Relaxed structures from a DFT study of Cu on Si's site at the C core of the basal 90° Shockley partial in SiC (P63mc)

They can include metastable forms and reference structures, such as a clean host or a free molecule. Learned potentials proposed many of the starting structures, and made any amorphous part.

The defect in the dipole's cell (C448CuSi447, charge -3), relaxed in r2SCAN:
896
Lattice="19.5527 -20.1928 -1.5565 17.7566 20.1928 1.5522 0 0 12.3107" pbc="T T T"
C 8.891 -5.509 -0.066
C 17.572 -17.966 -0.013
Si 19.371 -17.346 -0.008
C 19.454 -15.45 -0.008
Si 15.942 -14.797 -0.009
Si 21.254 -14.831 -0.006
C 15.97 -12.906 -0.009
C 21.284 -12.922 -0.009
Si 14.208 -12.276 -0.01
Si 19.519 -12.292 -0.009
Si 24.863 -12.313 -0.018
C 14.205 -10.403 -0.012
C 19.521 -10.397 -0.009
C 24.862 -10.389 -0.01
Si 12.43 -9.79 -0.014
Si 17.746 -9.767 -0.01
Si 23.088 -9.757 -0.008
Si 28.432 -9.765 -0.01
C 12.413 -7.919 -0.02
C 17.721 -7.874 -0.01
C 23.075 -7.841 -0.007
C 28.443 -7.826 -0.006
Si 8.884 -7.351 -0.036
Si 14.171 -7.282 -0.013
Si 19.491 -7.243 -0.008
Si 24.86 -7.201 -0.005
Si 30.235 -7.207 -0.014
C 14.132 -5.409 -0.01
C 19.437 -5.352 -0.007
C 24.829 -5.284 -0.001
C 30.261 -5.286 -0.019
Si 10.645 -4.886 -0.021
Si 5.411 -4.807 -0.022
Si 15.874 -4.748 -0.007
Si 21.202 -4.707 -0.008
Si 32.082 -4.69 -0.01
Si 26.619 -4.619 0.033
C 10.66 -3.063 -0.014
C 5.49 -2.929 -0.021
C 15.778 -2.86 -0.001
C 21.088 -2.811 -0.01
C 32.162 -2.783 -0.015
Si 13.989 -2.252 0.001
Si 3.794 -2.232 0.012
Si 19.266 -2.198 -0.005
Si 24.642 -2.117 0.014
Si 30.375 -2.108 -0.027
C 13.796 -0.371 0.023
C 19.06 -0.314 -0.003
C 36.006 -0.305 -0.006
C 26.564 -2.682 0.093
C 4.051 -0.349 0.072
Si 11.995 0.237 0.066
Si 5.944 0.255 0.133
Si 27.169 0.537 0.373
Si 9.417 0.212 1.17
C 9.077 2.017 1.291
C 8.074 -3.032 1.353
Si 25.079 0.534 1.405
C 20.219 -17.982 1.535
C 22.119 -15.467 1.533
C 16.805 -15.433 1.529
Si 23.938 -14.862 1.528
Si 18.59 -14.812 1.529
C 13.326 -12.884 1.529
C 18.623 -12.913 1.529
C 23.957 -12.934 1.527
Si 16.861 -12.283 1.528
Si 22.19 -12.302 1.529
C 11.55 -10.413 1.526
C 16.86 -10.399 1.528
C 22.19 -10.393 1.53
C 27.541 -10.406 1.527
Si 9.773 -9.807 1.524
Si 15.086 -9.777 1.527
Si 20.413 -9.765 1.53
Si 25.765 -9.759 1.529
C 9.766 -7.947 1.51
C 15.064 -7.895 1.526
C 20.391 -7.862 1.531
C 25.763 -7.827 1.532
Si 11.529 -7.323 1.525
Si 16.825 -7.257 1.529
Si 22.168 -7.226 1.531
Si 27.55 -7.189 1.537
C 6.257 -5.46 1.514
C 11.51 -5.468 1.528
C 16.774 -5.373 1.532
C 22.119 -5.329 1.533
C 27.557 -5.264 1.549
Si 8.03 -4.87 1.454
Si 13.241 -4.785 1.528
Si 18.527 -4.727 1.532
Si 23.893 -4.677 1.535
Si 29.385 -4.656 1.535
C 2.884 -2.879 1.538
C 13.173 -2.903 1.539
C 18.415 -2.834 1.534
C 23.776 -2.78 1.537
C 29.454 -2.757 1.535
Si 6.377 -2.344 1.525
Si 11.398 -2.305 1.522
Si 16.609 -2.216 1.541
Si 21.939 -2.176 1.534
Si 33.118 -2.174 1.528
C 1.335 -0.321 1.55
C 21.695 -0.293 1.531
C 33.357 -0.281 1.502
Si 19.894 0.327 1.541
Si 35.162 0.336 1.525
Si 29.926 0.394 1.526
C 3.324 2.194 1.539
C 19.729 2.22 1.543
Si 10.727 2.732 1.511
Si 16.151 2.819 1.548
Si 21.469 2.864 1.541
Si 31.858 2.893 1.545
C 5.251 4.696 1.545
C 10.689 4.654 1.538
C 16.072 4.712 1.545
C 21.399 4.749 1.546
C 31.92 4.779 1.545
Si 12.453 5.303 1.544
Si 17.836 5.353 1.544
Si 28.427 5.458 1.549
C 12.449 7.226 1.543
C 17.801 7.25 1.544
C 7.068 7.251 1.515
C 23.12 7.281 1.548
C 28.427 7.321 1.543
Si 10.654 7.853 1.548
Si 16.011 7.867 1.545
Si 21.342 7.887 1.545
Si 26.652 7.916 1.549
C 10.662 9.783 1.542
C 16.008 9.764 1.546
C 21.33 9.763 1.543
C 26.644 9.774 1.538
Si 14.227 10.399 1.546
Si 19.558 10.396 1.545
Si 24.868 10.384 1.54
C 24.867 12.247 1.534
C 14.252 12.309 1.549
C 19.573 12.285 1.545
Si 16.04 12.928 1.548
Si 21.349 12.9 1.542
C 21.39 14.777 1.542
Si 17.894 15.45 1.55
Si 27.661 -2.093 1.609
C 11.17 -0.436 1.58
C 16.398 -0.333 1.558
Si 3.154 0.309 1.572
Si 14.568 0.285 1.582
C 14.393 2.177 1.553
C 30.081 2.288 1.56
C 24.912 2.386 1.553
Si 5.209 2.78 1.583
Si 26.663 2.991 1.604
C 26.666 4.846 1.575
Si 7.081 5.282 1.554
Si 23.147 5.403 1.552
C 16.096 14.823 1.55
C 18.002 17.344 1.555
Si 16.258 17.995 1.553
C 28.155 -0.238 1.739
C 6.745 -0.52 1.758
C 8.288 -0.529 2.453
Si 8.807 -2.334 2.897
Cu 7.904 2.751 2.923
Si 8.883 -7.336 3.044
C 8.879 -5.484 3.016
Si 10.616 -4.824 3.046
Si 24.683 -2.121 3.046
C 24.412 -0.237 3.002
C 30.818 -0.248 3.016
C 17.567 -17.965 3.068
Si 19.367 -17.345 3.072
C 19.45 -15.449 3.07
Si 15.952 -14.784 3.069
Si 21.25 -14.829 3.068
C 15.977 -12.898 3.069
C 21.283 -12.921 3.068
Si 14.211 -12.278 3.069
Si 19.517 -12.292 3.069
Si 24.862 -12.31 3.067
C 14.207 -10.406 3.067
C 19.52 -10.396 3.069
C 24.863 -10.388 3.068
Si 12.433 -9.795 3.064
Si 17.745 -9.769 3.068
Si 23.087 -9.757 3.068
Si 28.432 -9.764 3.067
C 12.419 -7.929 3.059
C 17.72 -7.875 3.068
C 23.075 -7.841 3.07
C 28.443 -7.825 3.077
Si 14.173 -7.283 3.063
Si 19.49 -7.243 3.07
Si 24.86 -7.202 3.07
Si 30.235 -7.207 3.079
C 14.134 -5.409 3.064
C 19.436 -5.353 3.072
C 24.832 -5.287 3.071
C 30.263 -5.286 3.086
Si 5.412 -4.81 3.064
Si 15.873 -4.745 3.07
Si 21.2 -4.709 3.072
Si 32.088 -4.698 3.076
Si 26.622 -4.621 3.078
C 5.494 -2.941 3.07
C 10.577 -2.939 3.051
C 15.773 -2.855 3.077
C 21.081 -2.816 3.072
C 32.182 -2.802 3.08
C 26.572 -2.686 3.08
Si 3.781 -2.247 3.08
Si 13.977 -2.244 3.083
Si 19.263 -2.199 3.075
Si 30.413 -2.112 3.072
C 3.95 -0.376 3.111
C 13.705 -0.369 3.137
C 19.05 -0.316 3.073
C 35.995 -0.304 3.076
Si 0.505 0.321 3.094
Si 5.748 0.268 3.146
Si 17.246 0.311 3.086
Si 22.554 0.359 3.05
Si 32.563 0.36 3.053
C 5.907 2.077 3.089
C 11.67 2.118 3.09
C 17.077 2.204 3.084
C 22.357 2.246 3.082
C 32.707 2.255 3.078
C 27.526 2.377 3.15
Si 2.493 2.822 3.094
Si 13.438 2.776 3.092
Si 18.824 2.842 3.08
Si 24.071 2.929 3.102
Si 34.485 2.869 3.078
Si 29.277 2.998 3.094
C 13.38 4.68 3.084
C 18.744 4.73 3.082
C 7.965 4.82 3.058
C 24.032 4.8 3.102
C 29.3 4.85 3.084
Si 9.727 5.27 3.075
Si 15.149 5.33 3.084
Si 20.5 5.373 3.084
Si 25.783 5.444 3.108
Si 31.072 5.435 3.083
C 9.783 7.235 3.081
C 15.126 7.238 3.084
C 20.465 7.261 3.084
C 25.771 7.309 3.092
Si 7.978 7.834 3.074
Si 13.329 7.854 3.085
Si 18.682 7.877 3.083
Si 23.994 7.904 3.086
Si 29.312 7.918 3.083
C 13.333 9.768 3.085
C 18.673 9.764 3.083
C 23.984 9.768 3.08
Si 11.551 10.417 3.085
Si 16.897 10.397 3.084
Si 22.212 10.391 3.081
C 11.57 12.348 3.088
C 16.919 12.296 3.086
C 22.218 12.268 3.08
Si 13.366 12.95 3.086
Si 18.7 12.918 3.085
Si 23.991 12.872 3.073
C 18.753 14.804 3.087
C 13.412 14.852 3.087
Si 20.541 15.428 3.083
Si 15.223 15.467 3.088
C 15.326 17.365 3.089
Si 18.913 17.981 3.095
Si 11.806 0.229 3.18
Si 27.876 0.564 3.445
Si 8.349 0.32 4.251
C 8.059 -3.011 4.485
Si 29.97 0.539 4.474
C 20.212 -17.979 4.616
Si 22.028 -17.363 4.615
C 22.115 -15.464 4.61
C 16.803 -15.435 4.608
Si 23.931 -14.858 4.593
Si 18.588 -14.813 4.609
C 13.323 -12.891 4.608
C 18.623 -12.914 4.608
C 23.951 -12.936 4.605
Si 16.86 -12.283 4.608
Si 22.184 -12.301 4.606
C 11.55 -10.413 4.603
C 16.86 -10.399 4.608
C 22.191 -10.393 4.607
C 27.542 -10.397 4.608
Si 9.774 -9.807 4.598
Si 15.086 -9.775 4.606
Si 20.413 -9.764 4.608
Si 25.763 -9.756 4.606
C 9.766 -7.948 4.583
C 15.063 -7.893 4.604
C 20.393 -7.86 4.608
C 25.761 -7.825 4.611
Si 11.528 -7.32 4.588
Si 16.824 -7.256 4.607
Si 22.171 -7.224 4.609
Si 27.546 -7.181 4.616
C 6.258 -5.465 4.595
C 11.508 -5.461 4.579
C 16.773 -5.372 4.609
C 22.126 -5.324 4.61
C 27.535 -5.24 4.628
Si 8.021 -4.86 4.551
Si 13.245 -4.794 4.602
Si 18.526 -4.727 4.61
Si 23.904 -4.67 4.609
Si 29.339 -4.606 4.611
C 2.887 -2.874 4.623
C 13.183 -2.92 4.611
C 18.413 -2.835 4.613
C 23.81 -2.765 4.6
C 29.336 -2.628 4.607
Si 11.41 -2.355 4.623
Si 6.388 -2.272 4.599
Si 16.609 -2.216 4.616
Si 21.95 -2.174 4.604
Si 33.129 -2.175 4.611
C 1.349 -0.321 4.644
C 16.409 -0.332 4.624
C 21.696 -0.293 4.581
C 33.357 -0.282 4.609
Si 14.59 0.289 4.638
Si 19.892 0.327 4.602
Si 35.159 0.336 4.619
Si 25.119 0.386 4.601
C 8.877 2.064 4.594
C 14.405 2.18 4.625
C 19.724 2.219 4.618
C 24.959 2.285 4.634
C 30.139 2.39 4.623
Si 10.633 2.674 4.594
Si 5.202 2.766 4.606
Si 16.157 2.822 4.622
Si 21.462 2.864 4.618
Si 31.891 2.936 4.619
C 10.663 4.628 4.617
C 5.256 4.689 4.623
C 16.076 4.714 4.622
C 21.396 4.75 4.622
C 31.94 4.808 4.62
Si 7.084 5.294 4.574
Si 12.438 5.288 4.619
Si 17.838 5.354 4.621
Si 23.141 5.416 4.628
Si 28.427 5.447 4.632
C 12.443 7.219 4.623
C 7.07 7.253 4.632
C 17.802 7.251 4.622
C 23.116 7.289 4.625
C 28.427 7.314 4.624
Si 10.653 7.856 4.614
Si 16.012 7.867 4.622
Si 21.339 7.89 4.623
Si 26.652 7.914 4.627
C 10.662 9.784 4.626
C 16.008 9.765 4.623
C 21.328 9.765 4.621
C 26.644 9.772 4.616
Si 14.227 10.401 4.623
Si 19.557 10.396 4.622
Si 24.869 10.386 4.617
C 14.252 12.312 4.625
C 19.572 12.284 4.623
C 24.868 12.252 4.611
Si 16.04 12.929 4.625
Si 21.348 12.9 4.62
C 16.095 14.824 4.627
C 21.389 14.776 4.621
Si 17.893 15.451 4.627
C 18.001 17.346 4.633
Si 16.254 17.995 4.631
Si 27.381 -2.065 4.675
C 6.604 -0.393 4.676
Si 3.179 0.303 4.663
C 3.329 2.189 4.655
Si 26.669 2.972 4.677
C 26.663 4.832 4.65
C 11.023 -0.536 4.831
C 26.894 -0.232 4.8
C 9.467 -0.56 5.49
Si 8.972 -2.372 5.956
C 17.57 -17.965 6.146
C 19.452 -15.449 6.149
Si 15.941 -14.796 6.146
Si 21.25 -14.828 6.148
C 15.97 -12.906 6.146
C 21.282 -12.92 6.147
Si 14.208 -12.275 6.145
Si 19.516 -12.291 6.147
Si 24.857 -12.318 6.14
C 14.205 -10.403 6.143
C 19.521 -10.396 6.146
C 24.866 -10.396 6.145
Si 12.43 -9.79 6.141
Si 17.745 -9.767 6.146
Si 23.088 -9.76 6.146
Si 28.434 -9.761 6.145
C 12.412 -7.919 6.135
C 17.721 -7.874 6.146
C 23.077 -7.843 6.148
Si 8.883 -7.35 6.119
Si 14.171 -7.281 6.143
Si 19.491 -7.242 6.147
Si 24.86 -7.2 6.15
Si 30.236 -7.206 6.142
C 8.89 -5.507 6.089
C 14.13 -5.407 6.145
C 19.437 -5.351 6.148
C 30.261 -5.285 6.137
Si 10.643 -4.883 6.133
Si 5.413 -4.804 6.13
Si 15.873 -4.747 6.148
Si 21.202 -4.707 6.148
Si 32.082 -4.69 6.146
C 10.653 -3.059 6.142
C 5.493 -2.925 6.129
C 21.088 -2.811 6.145
C 32.162 -2.783 6.141
Si 30.375 -2.108 6.128
C 24.235 -0.261 6.105
C 30.639 -0.216 6.081
Si 22.49 0.35 6.13
Si 32.496 0.371 6.126
C 11.709 2.126 6.15
Si 7.985 2.717 6.05
C 7.961 4.656 6.137
Si 9.755 5.277 6.14
Si 19.366 -17.344 6.151
C 28.444 -7.825 6.151
C 24.83 -5.284 6.155
Si 26.619 -4.619 6.189
C 15.775 -2.858 6.155
C 26.564 -2.682 6.248
Si 3.795 -2.231 6.162
Si 13.984 -2.249 6.156
Si 19.266 -2.198 6.15
Si 24.642 -2.117 6.169
C 13.786 -0.367 6.181
C 4.052 -0.347 6.224
C 19.06 -0.313 6.153
C 36.005 -0.305 6.153
Si 11.98 0.241 6.22
Si 0.499 0.323 6.169
Si 17.24 0.311 6.165
C 6.1 2.144 6.181
C 17.074 2.203 6.163
C 22.348 2.245 6.152
C 32.694 2.256 6.157
C 27.514 2.354 6.228
Si 13.46 2.791 6.158
Si 18.825 2.84 6.16
Si 24.066 2.933 6.156
Si 29.268 2.946 6.177
Si 34.48 2.866 6.16
C 13.388 4.689 6.159
C 18.744 4.728 6.161
C 24.03 4.802 6.16
C 29.293 4.819 6.17
Si 15.155 5.335 6.159
Si 20.5 5.372 6.162
Si 25.783 5.442 6.182
Si 31.065 5.424 6.161
C 9.76 7.22 6.155
C 15.128 7.24 6.161
C 20.466 7.261 6.162
C 25.77 7.308 6.168
Si 7.973 7.865 6.152
Si 13.331 7.855 6.158
Si 18.682 7.877 6.162
Si 23.994 7.903 6.164
Si 29.312 7.92 6.16
C 13.336 9.767 6.162
C 18.673 9.764 6.161
C 23.985 9.768 6.157
Si 11.554 10.414 6.163
Si 16.897 10.397 6.162
Si 22.212 10.391 6.159
C 11.576 12.337 6.167
C 16.919 12.296 6.164
C 22.218 12.267 6.158
Si 13.369 12.947 6.167
Si 18.7 12.919 6.162
Si 23.992 12.87 6.152
C 13.418 14.849 6.169
C 18.753 14.806 6.165
Si 20.541 15.431 6.164
Si 15.226 15.466 6.167
C 15.333 17.363 6.171
Si 18.915 17.981 6.175
Si 5.946 0.259 6.259
Si 27.169 0.537 6.528
Si 9.394 0.217 7.336
C 8.073 -3.03 7.511
Si 8.03 -4.871 7.608
Si 25.079 0.534 7.56
C 8.968 2.105 7.587
C 20.225 -17.98 7.69
C 22.119 -15.466 7.689
C 16.803 -15.432 7.684
Si 23.931 -14.86 7.684
Si 18.587 -14.81 7.685
C 13.326 -12.884 7.684
C 18.622 -12.912 7.685
C 23.954 -12.939 7.682
Si 16.859 -12.283 7.684
Si 22.184 -12.301 7.685
C 11.55 -10.413 7.682
C 16.86 -10.399 7.683
C 22.192 -10.394 7.685
C 27.542 -10.405 7.683
Si 9.773 -9.807 7.678
Si 15.086 -9.776 7.683
Si 20.413 -9.765 7.686
Si 25.764 -9.76 7.685
C 9.765 -7.946 7.665
C 15.064 -7.895 7.68
C 20.392 -7.862 7.686
C 25.763 -7.829 7.688
Si 11.529 -7.323 7.68
Si 16.825 -7.257 7.684
Si 22.17 -7.228 7.687
Si 27.551 -7.189 7.693
C 6.257 -5.458 7.668
C 11.509 -5.467 7.682
C 16.774 -5.373 7.686
C 22.12 -5.33 7.688
C 27.557 -5.264 7.705
Si 13.239 -4.783 7.683
Si 18.527 -4.726 7.687
Si 23.893 -4.677 7.691
Si 29.385 -4.656 7.69
C 2.889 -2.872 7.696
C 13.167 -2.898 7.695
C 18.415 -2.834 7.689
C 23.776 -2.781 7.693
C 29.454 -2.757 7.69
Si 6.376 -2.35 7.675
Si 11.389 -2.302 7.675
Si 16.609 -2.215 7.696
Si 21.939 -2.176 7.689
Si 33.118 -2.174 7.684
C 11.154 -0.422 7.742
C 1.342 -0.318 7.708
C 16.397 -0.332 7.713
C 21.696 -0.293 7.686
C 33.356 -0.281 7.658
Si 3.16 0.306 7.721
Si 14.567 0.287 7.735
Si 19.894 0.328 7.696
Si 35.161 0.336 7.682
Si 29.925 0.394 7.681
C 3.348 2.195 7.709
C 14.395 2.178 7.709
C 19.731 2.22 7.697
C 30.08 2.288 7.715
C 24.912 2.386 7.708
Si 5.196 2.792 7.692
Si 10.75 2.751 7.671
Si 16.154 2.82 7.703
Si 21.47 2.864 7.696
Si 31.857 2.893 7.701
C 5.25 4.699 7.696
C 10.691 4.662 7.691
C 16.073 4.712 7.7
C 21.399 4.749 7.701
C 26.666 4.846 7.73
C 31.92 4.779 7.7
Si 7.068 5.299 7.664
Si 12.464 5.309 7.697
Si 17.837 5.353 7.7
Si 23.147 5.403 7.707
Si 28.427 5.458 7.704
C 7.078 7.234 7.692
C 12.446 7.227 7.699
C 17.801 7.25 7.7
C 23.12 7.281 7.703
C 28.427 7.321 7.699
Si 10.65 7.848 7.695
Si 16.011 7.867 7.701
Si 21.342 7.887 7.7
Si 26.652 7.916 7.704
C 10.66 9.776 7.702
C 16.009 9.764 7.702
C 21.33 9.763 7.698
C 26.644 9.774 7.693
Si 14.228 10.399 7.702
Si 19.558 10.396 7.7
Si 24.868 10.384 7.695
C 24.867 12.248 7.689
C 14.253 12.309 7.705
C 19.573 12.285 7.701
Si 16.041 12.929 7.704
Si 21.349 12.901 7.697
C 16.096 14.823 7.706
C 21.391 14.778 7.698
Si 17.894 15.45 7.705
C 18.002 17.344 7.712
Si 16.258 17.995 7.709
Si 27.661 -2.093 7.765
Si 26.663 2.991 7.759
C 6.743 -0.522 7.908
C 28.154 -0.238 7.895
C 8.277 -0.528 8.619
Si 8.805 -2.348 9.055
Si 7.953 2.713 9.13
C 17.566 -17.964 9.221
Si 19.364 -17.343 9.225
C 19.45 -15.448 9.224
Si 15.951 -14.783 9.224
Si 21.249 -14.827 9.226
C 15.976 -12.898 9.224
C 21.281 -12.92 9.223
Si 14.21 -12.278 9.225
Si 19.516 -12.291 9.224
Si 24.86 -12.322 9.221
C 14.207 -10.406 9.222
C 19.52 -10.396 9.224
C 24.869 -10.399 9.223
Si 12.433 -9.795 9.22
Si 17.744 -9.768 9.223
Si 23.089 -9.761 9.225
Si 28.434 -9.762 9.225
C 12.419 -7.929 9.213
C 17.72 -7.875 9.223
C 23.077 -7.845 9.226
C 28.444 -7.825 9.232
Si 8.883 -7.338 9.199
Si 14.173 -7.283 9.218
Si 19.49 -7.244 9.225
Si 24.861 -7.202 9.227
Si 30.236 -7.206 9.233
C 8.879 -5.485 9.172
C 14.134 -5.409 9.217
C 19.436 -5.353 9.226
C 24.832 -5.287 9.226
C 30.263 -5.286 9.241
Si 5.412 -4.813 9.218
Si 10.616 -4.827 9.202
Si 15.873 -4.745 9.225
Si 21.2 -4.709 9.226
Si 32.088 -4.697 9.232
Si 26.622 -4.621 9.233
C 5.497 -2.941 9.225
C 10.575 -2.94 9.207
C 15.773 -2.855 9.232
C 21.082 -2.816 9.227
C 32.181 -2.801 9.235
C 26.572 -2.686 9.236
Si 3.79 -2.242 9.235
Si 13.977 -2.245 9.238
Si 19.263 -2.2 9.229
Si 24.683 -2.121 9.201
Si 30.413 -2.112 9.227
C 19.051 -0.316 9.228
C 35.997 -0.303 9.232
C 24.412 -0.237 9.157
C 30.817 -0.248 9.172
Si 0.507 0.322 9.25
Si 17.248 0.311 9.24
Si 22.555 0.359 9.205
Si 32.562 0.36 9.209
C 6.066 2.132 9.225
C 11.668 2.119 9.248
C 17.083 2.204 9.237
C 22.357 2.246 9.237
C 32.704 2.255 9.233
Si 13.45 2.777 9.248
Si 18.828 2.843 9.234
Si 34.481 2.87 9.234
Si 29.276 2.998 9.25
C 7.955 4.643 9.191
C 13.381 4.68 9.24
C 18.746 4.73 9.237
C 29.3 4.85 9.239
Si 9.758 5.267 9.228
Si 15.154 5.331 9.24
Si 20.501 5.373 9.239
Si 31.071 5.436 9.238
C 9.76 7.208 9.236
C 15.125 7.238 9.24
C 20.466 7.261 9.239
C 25.771 7.309 9.247
Si 7.977 7.854 9.232
Si 13.329 7.855 9.241
Si 18.683 7.877 9.238
Si 23.995 7.904 9.242
Si 29.312 7.919 9.238
C 13.334 9.767 9.242
C 18.674 9.764 9.238
C 23.984 9.768 9.235
Si 11.552 10.415 9.241
Si 16.898 10.398 9.24
Si 22.212 10.391 9.237
C 11.57 12.346 9.243
C 16.92 12.297 9.241
C 22.218 12.268 9.236
Si 13.367 12.949 9.242
Si 18.701 12.919 9.24
Si 23.991 12.872 9.228
C 18.755 14.806 9.242
C 13.412 14.852 9.243
Si 20.543 15.431 9.239
Si 15.223 15.467 9.244
C 15.326 17.365 9.245
Si 18.915 17.982 9.25
C 13.706 -0.368 9.292
C 3.973 -0.35 9.266
Si 5.776 0.246 9.302
Si 11.815 0.222 9.337
C 27.526 2.377 9.305
Si 2.494 2.828 9.251
Si 24.071 2.929 9.258
C 24.032 4.8 9.257
Si 25.783 5.444 9.263
Si 27.875 0.564 9.6
Si 8.349 0.224 10.446
C 8.055 -3.018 10.643
Si 29.969 0.54 10.63
C 9.767 -7.949 10.738
Si 11.528 -7.321 10.743
C 11.509 -5.462 10.734
Si 8.02 -4.867 10.707
C 21.696 -0.293 10.736
C 8.786 2.079 10.656
C 20.215 -17.979 10.758
Si 22.034 -17.364 10.77
C 22.117 -15.465 10.761
C 16.803 -15.435 10.763
Si 23.934 -14.862 10.769
Si 18.588 -14.813 10.765
C 13.323 -12.891 10.763
C 18.623 -12.914 10.764
C 23.951 -12.939 10.756
Si 16.86 -12.283 10.764
Si 22.185 -12.302 10.762
C 11.55 -10.413 10.759
C 16.86 -10.399 10.763
C 22.191 -10.394 10.763
C 27.543 -10.401 10.756
Si 9.774 -9.808 10.754
Si 15.086 -9.775 10.761
Si 20.413 -9.764 10.763
Si 25.764 -9.758 10.764
C 15.063 -7.893 10.759
C 20.393 -7.86 10.763
C 25.761 -7.826 10.766
Si 16.824 -7.257 10.762
Si 22.172 -7.225 10.764
Si 27.546 -7.181 10.772
C 6.257 -5.467 10.751
C 16.773 -5.373 10.764
C 22.126 -5.324 10.765
C 27.535 -5.241 10.783
Si 13.248 -4.797 10.757
Si 18.526 -4.727 10.765
Si 23.904 -4.67 10.764
Si 29.339 -4.606 10.767
C 2.891 -2.867 10.776
C 13.187 -2.923 10.765
C 18.414 -2.835 10.768
C 23.81 -2.765 10.756
C 29.336 -2.628 10.762
Si 11.417 -2.362 10.777
Si 6.381 -2.292 10.763
Si 16.611 -2.216 10.771
Si 21.95 -2.174 10.759
Si 33.129 -2.175 10.766
Si 27.381 -2.065 10.831
C 6.598 -0.405 10.845
C 1.357 -0.318 10.797
C 16.413 -0.333 10.777
C 33.357 -0.282 10.763
Si 3.187 0.301 10.827
Si 14.597 0.288 10.793
Si 19.893 0.327 10.757
Si 35.159 0.337 10.773
Si 25.119 0.386 10.757
C 3.361 2.189 10.791
C 14.419 2.18 10.773
C 19.725 2.219 10.773
C 24.959 2.285 10.789
C 30.138 2.39 10.778
Si 10.673 2.669 10.774
Si 5.215 2.774 10.799
Si 16.167 2.823 10.774
Si 21.463 2.864 10.774
Si 31.89 2.936 10.775
Si 26.669 2.972 10.832
C 10.657 4.615 10.775
C 5.258 4.685 10.779
C 16.079 4.714 10.777
C 21.396 4.75 10.778
C 26.663 4.833 10.806
C 31.939 4.808 10.776
Si 7.077 5.277 10.766
Si 12.446 5.285 10.778
Si 17.84 5.355 10.777
Si 23.141 5.416 10.784
Si 28.427 5.447 10.788
C 7.082 7.221 10.765
C 12.437 7.214 10.777
C 17.803 7.251 10.777
C 23.116 7.289 10.78
C 28.427 7.314 10.779
Si 10.647 7.846 10.78
Si 16.013 7.867 10.777
Si 21.34 7.89 10.778
Si 26.652 7.914 10.782
C 10.66 9.775 10.777
C 16.009 9.765 10.778
C 21.329 9.765 10.776
C 26.644 9.772 10.771
Si 14.228 10.401 10.779
Si 19.557 10.396 10.778
Si 24.869 10.386 10.772
C 14.253 12.312 10.78
C 19.572 12.285 10.778
C 24.868 12.252 10.766
Si 16.041 12.93 10.78
Si 21.348 12.9 10.775
C 16.096 14.824 10.782
C 21.39 14.777 10.776
Si 17.894 15.452 10.782
C 18.003 17.348 10.788
Si 16.255 17.995 10.786
C 11.04 -0.541 10.98
C 26.894 -0.232 10.956
C 9.496 -0.586 11.634
Si 8.979 -2.384 12.112
C 30.64 -0.216 12.236
C 24.234 -0.261 12.26
Si 0.5 0.324 12.323
Si 17.241 0.311 12.321
Si 22.49 0.35 12.286
Si 32.496 0.371 12.281
C 6.092 2.136 12.344
C 11.737 2.121 12.289
C 17.075 2.203 12.319
C 22.348 2.245 12.308
C 32.694 2.256 12.312
Si 7.975 2.698 12.324
Si 13.475 2.791 12.304
Si 18.825 2.839 12.315
Si 24.066 2.933 12.311
Si 29.268 2.946 12.333
Si 34.481 2.866 12.315
C 7.964 4.64 12.298
C 13.39 4.689 12.314
C 18.745 4.728 12.316
C 24.029 4.802 12.315
C 29.293 4.819 12.325
Si 9.753 5.266 12.32
Si 15.156 5.336 12.315
Si 20.5 5.372 12.317
Si 25.783 5.442 12.337
Si 31.065 5.424 12.317
C 9.759 7.213 12.316
C 15.128 7.24 12.315
C 20.466 7.261 12.317
C 25.77 7.308 12.323
Si 7.973 7.858 12.312
Si 13.331 7.852 12.316
Si 18.683 7.877 12.317
Si 23.994 7.903 12.319
Si 29.312 7.92 12.316
C 13.336 9.765 12.316
C 18.674 9.764 12.317
C 23.985 9.767 12.313
Si 11.554 10.413 12.317
Si 16.897 10.397 12.318
Si 22.211 10.39 12.314
C 11.577 12.336 12.32
C 16.92 12.297 12.319
C 22.218 12.266 12.313
Si 13.369 12.947 12.321
Si 18.701 12.919 12.318
Si 23.992 12.868 12.307
C 13.418 14.849 12.324
C 18.754 14.807 12.32
Si 20.543 15.433 12.318
Si 15.226 15.466 12.322
C 15.333 17.363 12.325
Si 18.917 17.982 12.331
C 27.514 2.354 12.384
